Relaxed surfaces of TaMoW2 (Fm-3m)

Miller indices refer to the conventional cell with roughly a = 6.4 Å. A slab's termination, or an adsorbate's site, needn't be the most stable one. Unless it was free, the lattice is the bulk crystal's, which may come from another functional.

A (110) slab (7 Mo, 7 Ta and 14 W atoms), relaxed in r2SCAN:
28
Lattice="4.5131 0 0 0 6.3826 0 0 0 28.4394" pbc="T T F"
Ta 0 0 7.428
W 2.257 1.611 7.533
W 2.257 4.772 7.533
Mo 0 3.191 7.556
Mo 2.257 0 9.688
W 0 1.585 9.697
Ta 2.257 3.191 9.719
W 0 4.797 9.697
Ta 0 0 11.959
W 2.257 1.596 11.966
Mo 0 3.191 11.969
W 2.257 4.787 11.966
Mo 2.257 0 14.22
W 0 1.595 14.22
Ta 2.257 3.191 14.22
W 0 4.787 14.22
Ta 0 0 16.481
W 2.257 1.596 16.474
Mo 0 3.191 16.47
W 2.257 4.787 16.474
W 0 1.585 18.743
Ta 2.257 3.191 18.721
W 0 4.797 18.743
Mo 2.257 0 18.751
W 2.257 1.611 20.907
Mo 0 3.191 20.884
W 2.257 4.772 20.907
Ta 0 0 21.011

A (111) slab (4 Mo, 4 Ta and 8 W atoms), relaxed in r2SCAN with the first 6 atoms held:
16
Lattice="4.5131 0 0 -2.2566 3.9085 0 0 0 28.7186" pbc="T T F"
W 0 0 12.056
Ta 0 2.606 12.977
W 2.257 1.303 13.899
Mo 0 0 14.82
W 0 2.606 15.741
Ta 2.257 1.303 16.662
Mo 0 2.606 7.717
W 2.257 1.303 8.442
Ta 0 0 9.214
W 0 2.606 10.207
Mo 2.257 1.303 11.11
W 0 0 17.612
Mo 0 2.606 18.503
W 2.257 1.303 19.526
Ta 0 0 20.295
W 0 2.606 20.975

A (331) slab (14 Mo, 14 Ta and 28 W atoms), relaxed in r2SCAN:
56
Lattice="4.5131 0 0 0 19.6724 0 0 0 25.1498" pbc="T T F"
Mo 0 2.924 7.693
W 2.257 1.471 7.958
W 0 11.193 8.091
Ta 0 19.583 8.205
Ta 2.257 9.707 8.261
W 2.257 18.073 8.64
W 0 8.211 8.672
Mo 2.257 6.703 9.013
Mo 0 16.571 9.037
W 0 5.194 9.285
W 2.257 15.065 9.338
Ta 2.257 3.658 9.563
Ta 0 13.487 9.602
W 2.257 11.916 9.926
W 0 2.057 10.006
Mo 2.257 0.514 10.372
Mo 0 10.338 10.399
W 2.257 8.8 10.767
W 0 18.649 10.754
Ta 0 7.241 11.138
Ta 2.257 17.098 11.139
W 2.257 5.693 11.461
W 0 15.531 11.465
Mo 0 4.14 11.812
Mo 2.257 13.992 11.784
W 0 12.443 12.146
W 2.257 2.594 12.168
Ta 0 1.035 12.575
Ta 2.257 10.872 12.575
W 0 9.3 13.004
W 2.257 19.149 12.982
Mo 0 17.603 13.338
Mo 2.257 7.751 13.366
W 0 6.212 13.685
W 2.257 16.05 13.689
Ta 2.257 4.645 14.011
Ta 0 14.502 14.012
W 0 3.094 14.396
W 2.257 12.943 14.383
Mo 2.257 1.557 14.778
Mo 0 11.405 14.751
W 0 0.014 15.144
W 2.257 9.827 15.224
Ta 0 8.256 15.548
Ta 2.257 18.085 15.587
W 2.257 6.678 15.812
W 0 16.549 15.865
Mo 0 5.172 16.113
Mo 2.257 15.04 16.136
W 2.257 3.67 16.51
W 0 13.532 16.478
Ta 0 2.16 16.945
Ta 2.257 12.036 16.888
W 0 10.55 17.058
W 2.257 0.6 17.192
Mo 0 18.819 17.457

A (211) slab (8 Mo, 8 Ta and 16 W atoms), relaxed in r2SCAN:
32
Lattice="4.5131 0 0 0 11.0549 0 0 0 24.0198" pbc="T T F"
Ta 2.257 3.806 7.532
W 2.257 1.051 7.638
W 2.257 6.527 7.642
Mo 2.257 9.283 7.657
Ta 0 0.009 8.721
W 0 2.786 8.738
W 0 8.279 8.741
Mo 0 5.535 8.766
Mo 2.257 1.834 10.037
W 2.257 10.124 10.042
W 2.257 4.573 10.051
Ta 2.257 7.35 10.073
W 0 0.906 11.328
W 0 6.435 11.349
Mo 0 9.21 11.343
Ta 0 3.669 11.352
Ta 2.257 0.016 12.668
W 2.257 2.779 12.692
Mo 2.257 5.53 12.676
W 2.257 8.305 12.671
Ta 0 7.39 13.947
Mo 0 1.851 13.983
W 0 4.616 13.978
W 0 10.167 13.969
W 2.257 0.899 15.282
Ta 2.257 3.676 15.299
W 2.257 6.461 15.279
Mo 2.257 9.205 15.254
W 0 2.634 16.382
Mo 0 5.457 16.363
W 0 8.213 16.378
Ta 0 10.934 16.488
